Relaxed structures: Fd-3m ZrMo2(111) on Fm-3m ZrO2(111)

3 cells of ZrMo2(111) on 7 of ZrO2(111), with [11-2] along [2-31]; the film is strained by +2.3% and +2.3% in the plane and −2.3% along its normal. The learned potential PET-MAD placed the film on the substrate, for up to three pairs of terminations. DFT then relaxed up to 6 Å on each side of the interface, with the rest of the substrate held and the rest of the film rigid, and the same atoms of each slab alone.

The interface (36 Mo, 98 O and 67 Zr atoms), relaxed in r2SCAN+rVV10:
201
Lattice="-1.7963 9.3339 0 -7.1852 -6.2226 0 0 0 46.08" pbc="T T F"
O -7.182 -4.148 7.058
O -5.386 -1.037 7.058
O -1.793 -1.037 7.058
O -7.182 2.074 7.058
O -3.59 2.074 7.058
O -5.386 5.186 7.058
O -1.793 5.186 7.058
Zr -5.391 -3.12 7.852
Zr -7.187 -0.008 7.852
Zr -3.594 -0.008 7.852
Zr -5.391 3.103 7.852
Zr -1.798 3.103 7.852
Zr -3.594 6.214 7.852
Zr -1.798 9.326 7.852
O -7.183 -2.076 8.592
O -3.591 -2.076 8.592
O -5.387 1.035 8.592
O -1.794 1.035 8.592
O -7.183 4.146 8.592
O -3.591 4.146 8.592
O -1.794 7.258 8.592
O -5.388 -3.113 10
O -7.184 -0.002 10
O -3.592 -0.002 10
O -5.388 3.109 10
O -1.796 3.109 10
O -3.592 6.221 10
O -1.796 9.332 10
Zr -7.19 -2.076 10.746
Zr -3.597 -2.076 10.746
Zr -5.393 1.035 10.746
Zr -1.801 1.035 10.746
Zr -7.19 4.146 10.746
Zr -3.597 4.146 10.746
Zr -1.801 7.257 10.746
O -7.184 -4.15 11.474
O -5.388 -1.039 11.474
O -1.796 -1.039 11.474
O -7.184 2.073 11.474
O -3.592 2.072 11.474
O -5.388 5.184 11.474
O -1.796 5.184 11.474
O -7.185 -2.074 12.944
O -3.593 -2.074 12.944
O -5.389 1.037 12.944
O -1.796 1.037 12.944
O -7.185 4.148 12.944
O -3.593 4.148 12.944
O -1.796 7.26 12.944
Zr -7.185 -4.148 13.678
Zr -5.389 -1.037 13.678
Zr -1.796 -1.037 13.678
Zr -7.185 2.074 13.678
Zr -3.593 2.074 13.678
Zr -5.389 5.186 13.678
Zr -1.796 5.186 13.678
O -5.389 -3.111 14.411
O -7.185 0 14.411
O -3.593 0 14.411
O 0 0 14.411
O -5.389 3.111 14.411
O -1.796 3.111 14.411
O -3.593 6.223 14.411
O -7.185 -4.148 15.878
O -5.389 -1.037 15.878
O -1.796 -1.037 15.878
O -7.185 2.074 15.878
O -3.593 2.074 15.878
O -5.389 5.186 15.878
O -1.796 5.186 15.878
Zr -5.389 -3.111 16.611
Zr -7.185 0 16.611
Zr -3.593 0 16.611
Zr 0 0 16.611
Zr -5.389 3.111 16.611
Zr -1.796 3.111 16.611
Zr -3.593 6.223 16.611
O -7.185 -2.074 17.344
O -3.593 -2.074 17.344
O -5.389 1.037 17.344
O -1.796 1.037 17.344
O -7.185 4.148 17.344
O -3.593 4.148 17.344
O -1.796 7.26 17.344
O -5.389 -3.111 18.811
O -7.185 0 18.811
O -3.593 0 18.811
O 0 0 18.811
O -5.389 3.111 18.811
O -1.796 3.111 18.811
O -3.593 6.223 18.811
Zr -7.185 -2.074 19.544
Zr -3.593 -2.074 19.544
Zr -5.389 1.037 19.544
Zr -1.796 1.037 19.544
Zr -7.185 4.148 19.544
Zr -3.593 4.148 19.544
Zr -1.796 7.26 19.544
O -7.185 -4.148 20.278
O -5.389 -1.037 20.278
O -1.796 -1.037 20.278
O -7.185 2.074 20.278
O -3.593 2.074 20.278
O -5.389 5.186 20.278
O -1.796 5.186 20.278
O -5.43 1.004 21.747
O -1.715 0.994 21.725
O -7.218 4.137 21.733
O -3.615 4.138 21.676
O -7.179 -2.094 21.778
O -3.557 -2.02 21.76
O -1.8 7.329 21.777
Zr -1.771 -0.968 22.435
Zr -3.654 2.074 22.444
Zr -5.424 5.148 22.441
Zr -1.803 5.088 22.446
Zr -5.359 -1.042 22.479
Zr -7.205 2.104 22.486
Zr -7.196 -4.105 22.621
O -3.576 6.131 23.146
O -5.292 -3.125 23.204
O -7.235 -0.04 23.184
O -3.521 0.097 23.218
O -1.969 3.016 23.158
O -5.405 3.113 23.175
O -7.084 -6.106 23.427
O -7.251 -3.299 24.634
O -1.756 -1.153 24.6
O -5.3 -0.932 24.643
O -1.776 5.04 24.644
O -5.374 5.14 24.686
O -7.047 1.886 24.802
O -3.805 2.097 24.964
Zr -3.586 6.166 25.195
Zr -7.199 -0.162 25.288
Zr -3.415 -0.058 25.431
Zr -5.373 -3.044 25.475
Zr -1.982 3.068 25.531
Zr -5.533 3.221 25.513
Zr -1.764 8.961 25.634
O -1.547 1.025 25.755
O -7.518 4.244 25.804
O -3.431 -2.118 26.193
O -1.851 6.94 26.24
O -3.572 4.454 26.451
O -6.61 -1.739 26.647
O -5.603 0.77 26.805
Mo -1.494 0.97 27.883
Mo -7.559 4.331 27.949
Mo -7.702 -2.842 28.147
Mo -2.591 -1.641 28.077
Mo -4.944 4.754 28.081
Mo -2.227 5.444 28.066
Mo -6.798 -0.317 28.227
Mo -4.024 0.352 28.234
Mo -5.959 2.337 28.236
Zr -8.639 1.878 29.551
Zr -4.967 -2.346 29.659
Zr -3.179 2.864 29.679
Mo -3.793 6.008 30.115
Mo -7.352 -4.412 30.185
Mo -5.629 0.784 30.324
Zr -8.028 -1.268 30.755
Zr -2.571 -0.236 30.771
Zr -6.181 3.922 30.783
Mo -7.088 -5.96 32.321
Mo -6.175 -3.358 32.345
Mo -3.484 -2.842 32.344
Mo -1.688 2.353 32.336
Mo -3.493 4.436 32.343
Mo -2.604 7.023 32.321
Mo -5.273 -0.776 32.366
Mo -7.114 1.316 32.366
Mo -4.365 1.848 32.381
Zr -7.976 -1.285 33.976
Zr -2.587 -0.248 33.976
Zr -6.179 3.9 33.976
Mo -4.983 -2.324 34.504
Mo -8.576 1.825 34.504
Mo -3.187 2.862 34.504
Zr -7.379 -4.397 35.021
Zr -5.582 0.788 35.021
Zr -3.786 5.974 35.021
Mo -4.684 -3.878 36.617
Mo -6.473 -1.809 36.619
Mo -3.788 -1.292 36.617
Mo -1.085 -0.772 36.619
Mo -8.276 0.27 36.617
Mo -2.887 1.307 36.617
Mo -7.381 2.857 36.617
Mo -4.677 3.376 36.619
Mo -1.992 3.894 36.617
Zr -7.374 -4.4 38.169
Zr -5.578 0.785 38.169
Zr -3.781 5.971 38.169
Mo -7.976 -1.282 38.586
Mo -2.587 -0.245 38.586
Mo -6.179 3.904 38.586
Zr -4.986 -2.318 39.052
Zr -8.578 1.83 39.052
Zr -3.189 2.867 39.052

The strained slab of Fd-3m ZrMo2(111) alone (36 Mo and 18 Zr atoms), relaxed in r2SCAN+rVV10:
54
Lattice="-1.7963 9.3339 0 -7.1852 -6.2226 0 0 0 24" pbc="T T F"
Mo -7.723 -2.621 6.486
Mo -3.821 0.155 6.464
Mo -5.167 4.742 6.489
Mo -5.778 -4.771 6.685
Mo -2.439 -1.875 6.694
Mo -6.621 -0.385 6.662
Mo -1.5 0.873 6.693
Mo -5.69 2.33 6.66
Mo -2.294 5.22 6.681
Zr -8.536 1.785 7.905
Zr -4.964 -2.356 8.078
Zr -3.169 2.829 8.075
Mo -7.351 -4.42 8.616
Mo -5.546 0.753 8.608
Mo -3.766 5.925 8.617
Zr -7.955 -1.308 9.172
Zr -2.543 -0.294 9.165
Zr -6.17 3.86 9.174
Mo -7.048 -6.01 10.764
Mo -6.159 -3.393 10.772
Mo -3.471 -2.889 10.767
Mo -5.246 -0.799 10.767
Mo -7.063 1.277 10.771
Mo -4.352 1.781 10.768
Mo -1.665 2.324 10.766
Mo -3.464 4.383 10.772
Mo -2.543 6.988 10.764
Zr -7.945 -1.322 12.401
Zr -2.556 -0.285 12.401
Zr -6.149 3.863 12.401
Mo -4.953 -2.361 12.929
Mo -8.545 1.787 12.929
Mo -3.156 2.825 12.929
Zr -7.348 -4.434 13.446
Zr -5.552 0.751 13.446
Zr -3.756 5.937 13.446
Mo -4.653 -3.915 15.042
Mo -6.443 -1.846 15.044
Mo -3.758 -1.329 15.042
Mo -1.054 -0.809 15.044
Mo -8.246 0.233 15.042
Mo -2.857 1.27 15.042
Mo -7.35 2.82 15.042
Mo -4.647 3.339 15.044
Mo -1.961 3.857 15.042
Zr -7.344 -4.438 16.594
Zr -5.547 0.748 16.594
Zr -3.751 5.934 16.594
Mo -7.945 -1.319 17.011
Mo -2.556 -0.282 17.011
Mo -6.149 3.867 17.011
Zr -4.955 -2.355 17.477
Zr -8.548 1.793 17.477
Zr -3.159 2.83 17.477

The interface (36 Mo, 98 O and 67 Zr atoms), relaxed in r2SCAN+rVV10:
201
Lattice="-1.7963 9.3339 0 -7.1852 -6.2226 0 0 0 44.8" pbc="T T F"
O -7.182 -4.148 6.565
O -5.386 -1.037 6.565
O -1.793 -1.037 6.565
O -7.182 2.074 6.565
O -3.59 2.074 6.565
O -5.386 5.186 6.565
O -1.793 5.186 6.565
Zr -5.391 -3.12 7.359
Zr -7.187 -0.008 7.359
Zr -3.594 -0.008 7.359
Zr -5.391 3.103 7.359
Zr -1.798 3.103 7.359
Zr -3.594 6.214 7.359
Zr -1.798 9.326 7.359
O -7.183 -2.076 8.099
O -3.591 -2.076 8.099
O -5.387 1.035 8.099
O -1.794 1.035 8.099
O -7.183 4.146 8.099
O -3.591 4.146 8.099
O -1.794 7.258 8.099
O -5.388 -3.113 9.507
O -7.184 -0.002 9.507
O -3.592 -0.002 9.507
O -5.388 3.109 9.507
O -1.796 3.109 9.507
O -3.592 6.221 9.507
O -1.796 9.332 9.507
Zr -7.19 -2.076 10.252
Zr -3.597 -2.076 10.252
Zr -5.393 1.035 10.252
Zr -1.801 1.035 10.252
Zr -7.19 4.146 10.252
Zr -3.597 4.146 10.252
Zr -1.801 7.257 10.252
O -7.184 -4.15 10.981
O -5.388 -1.039 10.981
O -1.796 -1.039 10.981
O -7.184 2.073 10.981
O -3.592 2.072 10.981
O -5.388 5.184 10.981
O -1.796 5.184 10.981
O -7.185 -2.074 12.451
O -3.593 -2.074 12.451
O -5.389 1.037 12.451
O -1.796 1.037 12.451
O -7.185 4.148 12.451
O -3.593 4.148 12.451
O -1.796 7.26 12.451
Zr -7.185 -4.148 13.185
Zr -5.389 -1.037 13.185
Zr -1.796 -1.037 13.185
Zr -7.185 2.074 13.185
Zr -3.593 2.074 13.185
Zr -5.389 5.186 13.185
Zr -1.796 5.186 13.185
O -5.389 -3.111 13.918
O -7.185 0 13.918
O -3.593 0 13.918
O 0 0 13.918
O -5.389 3.111 13.918
O -1.796 3.111 13.918
O -3.593 6.223 13.918
O -7.185 -4.148 15.385
O -5.389 -1.037 15.385
O -1.796 -1.037 15.385
O -7.185 2.074 15.385
O -3.593 2.074 15.385
O -5.389 5.186 15.385
O -1.796 5.186 15.385
Zr -5.389 -3.111 16.118
Zr -7.185 0 16.118
Zr -3.593 0 16.118
Zr 0 0 16.118
Zr -5.389 3.111 16.118
Zr -1.796 3.111 16.118
Zr -3.593 6.223 16.118
O -7.185 -2.074 16.851
O -3.593 -2.074 16.851
O -5.389 1.037 16.851
O -1.796 1.037 16.851
O -7.185 4.148 16.851
O -3.593 4.148 16.851
O -1.796 7.26 16.851
O -5.389 -3.111 18.318
O -7.185 0 18.318
O -3.593 0 18.318
O 0 0 18.318
O -5.389 3.111 18.318
O -1.796 3.111 18.318
O -3.593 6.223 18.318
Zr -7.185 -2.074 19.051
Zr -3.593 -2.074 19.051
Zr -5.389 1.037 19.051
Zr -1.796 1.037 19.051
Zr -7.185 4.148 19.051
Zr -3.593 4.148 19.051
Zr -1.796 7.26 19.051
O -7.185 -4.148 19.785
O -5.389 -1.037 19.785
O -1.796 -1.037 19.785
O -7.185 2.074 19.785
O -3.593 2.074 19.785
O -5.389 5.186 19.785
O -1.796 5.186 19.785
O -7.161 -2.027 21.219
O -1.845 1.036 21.216
O -7.158 4.106 21.216
O -3.667 -2.081 21.305
O -5.39 1.035 21.268
O -3.544 4.089 21.305
O -1.766 7.326 21.305
Zr -7.184 -4.147 21.881
Zr -1.845 -0.977 21.943
Zr -5.418 5.115 21.946
Zr -1.723 5.195 21.943
Zr -5.394 -1.006 22.091
Zr -7.153 2.066 22.084
Zr -3.61 2.053 22.09
O -3.595 6.224 22.527
O -5.52 -3.275 22.815
O -7.132 0.048 22.793
O -3.654 0.026 22.787
O -0.07 0.197 22.811
O -5.375 3.043 22.784
O -1.588 3.072 22.815
O -1.845 -1.092 24.074
O -5.314 5.163 24.079
O -1.821 5.255 24.075
O -5.424 -1.233 24.302
O -3.404 2.143 24.306
O -7.326 2.212 24.305
Zr -3.595 6.225 24.586
Zr -5.173 -3.207 24.994
Zr -0.189 -0.134 24.98
Zr -1.817 3.348 24.994
O -7.185 -4.146 25.084
Zr -7.244 0.084 25.134
Zr -5.292 3.118 25.144
Zr -3.625 -0.09 25.154
O -5.387 1.029 25.378
O -3.39 -2.262 25.879
O -3.529 4.416 25.89
O -2.05 7.178 25.878
O -7.718 -1.666 26.191
O -1.848 0.354 26.198
O -6.574 4.416 26.194
Zr -7.176 -4.171 27.345
Zr -5.38 1.043 27.542
Zr -3.587 6.212 27.494
Mo -4.579 -1.932 27.8
Mo -8.337 1.834 27.783
Mo -3.207 3.176 27.791
Zr -7.707 -1.122 28.267
Zr -2.37 0.123 28.275
Zr -6.095 4.125 28.274
Mo -6.893 -5.711 29.887
Mo -5.975 -3.096 29.879
Mo -3.314 -2.58 29.888
Mo -6.897 1.567 29.95
Mo -1.505 2.609 29.878
Mo -3.287 4.67 29.898
Mo -2.405 7.279 29.89
Mo -5.103 -0.501 29.962
Mo -4.199 2.1 29.963
Zr -7.797 -1.035 31.509
Zr -2.395 0.028 31.511
Zr -6.012 4.175 31.509
Mo -7.192 -4.132 32.026
Mo -3.603 6.242 32.03
Mo -5.402 1.058 32.062
Zr -4.803 -2.054 32.568
Zr -8.396 2.095 32.568
Zr -3.007 3.132 32.568
Mo -5.7 -4.648 34.181
Mo -7.497 -2.576 34.184
Mo -2.108 -1.539 34.184
Mo -6.599 0.019 34.18
Mo -3.904 0.537 34.181
Mo -1.21 1.056 34.18
Mo -5.701 2.609 34.184
Mo -4.803 5.204 34.18
Mo -2.107 5.723 34.181
Zr -4.803 -2.054 35.748
Zr -8.396 2.095 35.748
Zr -3.007 3.132 35.748
Mo -7.796 -1.017 36.309
Mo -2.407 0.02 36.309
Mo -6 4.169 36.309
Zr -7.199 -4.127 36.88
Zr -5.402 1.058 36.88
Zr -3.606 6.244 36.88
Mo -4.523 -3.559 38.28
Mo -6.237 -1.557 38.292
Mo -3.656 -1.06 38.288
Mo -0.848 -0.52 38.292
Mo -8.116 0.589 38.28
Mo -2.727 1.626 38.28
Mo -7.248 3.089 38.288
Mo -4.441 3.628 38.292
Mo -1.86 4.126 38.288

The strained slab of Fd-3m ZrMo2(111) alone (36 Mo and 18 Zr atoms), relaxed in r2SCAN+rVV10:
54
Lattice="-1.7963 9.3339 0 -7.1852 -6.2226 0 0 0 24" pbc="T T F"
Zr -7.209 -4.134 6.583
Zr -5.413 1.052 6.583
Zr -3.616 6.237 6.583
Mo -4.769 -2.075 7.087
Mo -8.362 2.074 7.087
Mo -2.973 3.111 7.087
Zr -7.778 -1.033 7.501
Zr -2.389 0.004 7.501
Zr -5.981 4.153 7.501
Mo -6.879 -5.691 9.029
Mo -5.987 -3.114 9.03
Mo -3.277 -2.592 9.035
Mo -5.083 -0.506 9.029
Mo -6.87 1.556 9.035
Mo -4.191 2.071 9.03
Mo -1.481 2.593 9.035
Mo -3.287 4.68 9.029
Mo -2.394 7.257 9.03
Zr -7.767 -1.037 10.635
Zr -2.379 0 10.635
Zr -5.971 4.149 10.635
Mo -7.164 -4.149 11.134
Mo -5.367 1.036 11.134
Mo -3.571 6.222 11.134
Zr -4.775 -2.072 11.679
Zr -8.368 2.076 11.679
Zr -2.979 3.113 11.679
Mo -5.672 -4.667 13.291
Mo -7.469 -2.595 13.295
Mo -2.08 -1.558 13.295
Mo -6.571 0 13.291
Mo -3.876 0.519 13.291
Mo -1.182 1.037 13.291
Mo -5.673 2.591 13.295
Mo -4.775 5.186 13.291
Mo -2.079 5.704 13.291
Zr -4.775 -2.072 14.859
Zr -8.368 2.076 14.859
Zr -2.979 3.113 14.859
Mo -7.768 -1.035 15.42
Mo -2.379 0.002 15.42
Mo -5.972 4.15 15.42
Zr -7.171 -4.146 15.99
Zr -5.375 1.04 15.99
Zr -3.578 6.225 15.99
Mo -4.495 -3.578 17.391
Mo -6.209 -1.576 17.402
Mo -3.628 -1.078 17.399
Mo -0.82 -0.539 17.402
Mo -8.088 0.571 17.391
Mo -2.699 1.608 17.391
Mo -7.221 3.07 17.399
Mo -4.413 3.61 17.402
Mo -1.832 4.107 17.399

The interface (36 Mo, 98 O and 67 Zr atoms), relaxed in r2SCAN+rVV10:
201
Lattice="-1.7963 9.3339 0 -7.1852 -6.2226 0 0 0 48" pbc="T T F"
O -7.182 -4.148 7.44
O -5.386 -1.037 7.44
O -1.793 -1.037 7.44
O -7.182 2.074 7.44
O -3.59 2.074 7.44
O -5.386 5.186 7.44
O -1.793 5.186 7.44
Zr -5.391 -3.12 8.234
Zr -7.187 -0.008 8.234
Zr -3.594 -0.008 8.234
Zr -5.391 3.103 8.234
Zr -1.798 3.103 8.234
Zr -3.594 6.214 8.234
Zr -1.798 9.326 8.234
O -7.183 -2.076 8.974
O -3.591 -2.076 8.974
O -5.387 1.035 8.974
O -1.794 1.035 8.974
O -7.183 4.146 8.974
O -3.591 4.146 8.974
O -1.794 7.258 8.974
O -5.388 -3.113 10.382
O -7.184 -0.002 10.382
O -3.592 -0.002 10.382
O -5.388 3.109 10.382
O -1.796 3.109 10.382
O -3.592 6.221 10.382
O -1.796 9.332 10.382
Zr -7.19 -2.076 11.127
Zr -3.597 -2.076 11.127
Zr -5.393 1.035 11.127
Zr -1.801 1.035 11.127
Zr -7.19 4.146 11.127
Zr -3.597 4.146 11.127
Zr -1.801 7.257 11.127
O -7.184 -4.15 11.856
O -5.388 -1.039 11.856
O -1.796 -1.039 11.856
O -7.184 2.073 11.856
O -3.592 2.072 11.856
O -5.388 5.184 11.856
O -1.796 5.184 11.856
O -7.185 -2.074 13.326
O -3.593 -2.074 13.326
O -5.389 1.037 13.326
O -1.796 1.037 13.326
O -7.185 4.148 13.326
O -3.593 4.148 13.326
O -1.796 7.26 13.326
Zr -7.185 -4.148 14.059
Zr -5.389 -1.037 14.059
Zr -1.796 -1.037 14.059
Zr -7.185 2.074 14.059
Zr -3.593 2.074 14.059
Zr -5.389 5.186 14.059
Zr -1.796 5.186 14.059
O -5.389 -3.111 14.793
O -7.185 0 14.793
O -3.593 0 14.793
O 0 0 14.793
O -5.389 3.111 14.793
O -1.796 3.111 14.793
O -3.593 6.223 14.793
O -7.185 -4.148 16.259
O -5.389 -1.037 16.259
O -1.796 -1.037 16.259
O -7.185 2.074 16.259
O -3.593 2.074 16.259
O -5.389 5.186 16.259
O -1.796 5.186 16.259
Zr -5.389 -3.111 16.993
Zr -7.185 0 16.993
Zr -3.593 0 16.993
Zr 0 0 16.993
Zr -5.389 3.111 16.993
Zr -1.796 3.111 16.993
Zr -3.593 6.223 16.993
O -7.185 -2.074 17.726
O -3.593 -2.074 17.726
O -5.389 1.037 17.726
O -1.796 1.037 17.726
O -7.185 4.148 17.726
O -3.593 4.148 17.726
O -1.796 7.26 17.726
O -5.389 -3.111 19.193
O -7.185 0 19.193
O -3.593 0 19.193
O 0 0 19.193
O -5.389 3.111 19.193
O -1.796 3.111 19.193
O -3.593 6.223 19.193
Zr -7.185 -2.074 19.926
Zr -3.593 -2.074 19.926
Zr -5.389 1.037 19.926
Zr -1.796 1.037 19.926
Zr -7.185 4.148 19.926
Zr -3.593 4.148 19.926
Zr -1.796 7.26 19.926
O -7.185 -4.148 20.659
O -5.389 -1.037 20.659
O -1.796 -1.037 20.659
O -7.185 2.074 20.659
O -3.593 2.074 20.659
O -5.389 5.186 20.659
O -1.796 5.186 20.659
O -7.192 -2.024 22.122
O -5.388 1.036 22.102
O -1.836 1.005 22.122
O -7.138 4.129 22.122
O -3.616 -2.087 22.169
O -3.568 4.131 22.17
O -1.792 7.286 22.17
Zr -7.183 -4.15 22.805
Zr -1.793 -1.049 22.84
Zr -5.379 5.191 22.84
Zr -1.806 5.187 22.84
Zr -5.433 -1.035 22.889
Zr -3.574 2.031 22.89
Zr -7.156 2.11 22.89
O -7.2 -6.104 23.63
O -5.484 -3.184 23.629
O -1.682 3.062 23.63
O -3.591 6.221 23.602
O -3.715 -0.01 23.656
O -7.127 0.11 23.656
O -5.32 3.008 23.656
O -1.812 -0.988 24.928
O -5.425 5.146 24.927
O -1.74 5.173 24.927
O -5.533 -1.206 25.149
O -3.374 2.027 25.147
O -7.255 2.283 25.15
O -7.179 -4.152 25.569
Zr -5.219 -3.231 25.804
Zr -3.699 -0.09 25.788
Zr -0.186 -0.088 25.804
Zr -7.206 0.135 25.785
Zr -5.255 3.062 25.79
Zr -1.775 3.312 25.802
Zr -3.591 6.221 25.772
O -5.388 1.035 26.35
O -3.513 -2.138 26.462
O -3.573 4.246 26.456
O -1.887 7.221 26.462
O -7.588 -1.643 26.911
O -1.97 0.472 26.91
O -6.595 4.282 26.915
Zr -7.728 -1.292 28.948
Zr -2.195 0.187 28.95
Zr -6.212 4.241 28.951
Mo -3.32 -2.521 30.321
Mo -5.051 -0.514 30.291
Mo -6.941 1.53 30.311
Mo -4.219 2.147 30.281
Mo -3.353 4.614 30.292
Mo -2.351 7.245 30.298
Mo -6.881 -5.793 30.403
Mo -5.921 -3.044 30.41
Mo -1.584 2.639 30.423
Zr -7.8 -1.014 31.946
Zr -2.421 -0.009 31.946
Zr -5.986 4.149 31.95
Mo -7.204 -4.143 32.419
Mo -5.405 1.045 32.41
Mo -3.61 6.226 32.395
Zr -4.796 -2.059 32.977
Zr -8.394 2.067 32.977
Zr -3.024 3.12 32.979
Mo -5.71 -4.655 34.575
Mo -7.51 -2.588 34.573
Mo -2.121 -1.55 34.573
Mo -6.61 0.009 34.575
Mo -3.913 0.53 34.575
Mo -1.221 1.046 34.575
Mo -5.713 2.598 34.573
Mo -4.813 5.194 34.575
Mo -2.117 5.716 34.575
Zr -4.812 -2.064 36.167
Zr -8.405 2.084 36.167
Zr -3.016 3.122 36.167
Mo -7.805 -1.025 36.725
Mo -2.416 0.012 36.725
Mo -6.009 4.16 36.725
Zr -7.209 -4.136 37.241
Zr -5.412 1.049 37.241
Zr -3.616 6.235 37.241
Mo -6.318 -1.539 38.846
Mo -0.929 -0.502 38.846
Mo -4.521 3.647 38.846
Mo -4.508 -3.63 38.851
Mo -3.606 -1.018 38.85
Mo -8.101 0.518 38.851
Mo -2.712 1.555 38.851
Mo -7.198 3.131 38.85
Mo -1.809 4.168 38.85
Zr -7.207 -4.13 40.292
Zr -5.411 1.056 40.292
Zr -3.614 6.241 40.292
Mo -4.821 -2.056 40.699
Mo -8.414 2.092 40.699
Mo -3.025 3.13 40.699

The strained slab of Fd-3m ZrMo2(111) alone (36 Mo and 18 Zr atoms), relaxed in r2SCAN+rVV10:
54
Lattice="-1.7963 9.3339 0 -7.1852 -6.2226 0 0 0 25.6" pbc="T T F"
Zr -7.745 -1.035 6.917
Zr -2.354 0.003 6.927
Zr -5.95 4.151 6.917
Mo -6.863 -5.751 8.294
Mo -5.938 -3.072 8.285
Mo -3.326 -2.577 8.317
Mo -5.069 -0.561 8.29
Mo -6.915 1.575 8.312
Mo -4.141 2.115 8.289
Mo -1.525 2.617 8.319
Mo -3.274 4.624 8.287
Mo -2.342 7.299 8.293
Zr -7.765 -1.035 9.9
Zr -2.378 0.001 9.909
Zr -5.969 4.147 9.9
Mo -7.171 -4.147 10.389
Mo -5.373 1.039 10.388
Mo -3.578 6.226 10.389
Zr -4.779 -2.072 10.939
Zr -8.372 2.077 10.941
Zr -2.982 3.115 10.94
Mo -5.682 -4.659 12.546
Mo -7.482 -2.591 12.544
Mo -2.093 -1.554 12.544
Mo -6.582 0.005 12.546
Mo -3.885 0.527 12.546
Mo -1.193 1.042 12.546
Mo -5.685 2.595 12.544
Mo -4.785 5.191 12.546
Mo -2.089 5.712 12.546
Zr -4.785 -2.067 14.138
Zr -8.377 2.081 14.138
Zr -2.988 3.118 14.138
Mo -7.777 -1.028 14.695
Mo -2.388 0.009 14.695
Mo -5.981 4.157 14.695
Zr -7.181 -4.14 15.212
Zr -5.384 1.046 15.212
Zr -3.588 6.231 15.212
Mo -4.48 -3.634 16.822
Mo -6.29 -1.542 16.817
Mo -3.578 -1.021 16.821
Mo -0.901 -0.505 16.817
Mo -8.073 0.515 16.822
Mo -2.684 1.552 16.822
Mo -7.17 3.128 16.821
Mo -4.493 3.643 16.817
Mo -1.781 4.165 16.821
Zr -7.179 -4.133 18.263
Zr -5.383 1.053 18.263
Zr -3.586 6.238 18.263
Mo -4.793 -2.059 18.67
Mo -8.386 2.089 18.67
Mo -2.997 3.126 18.67
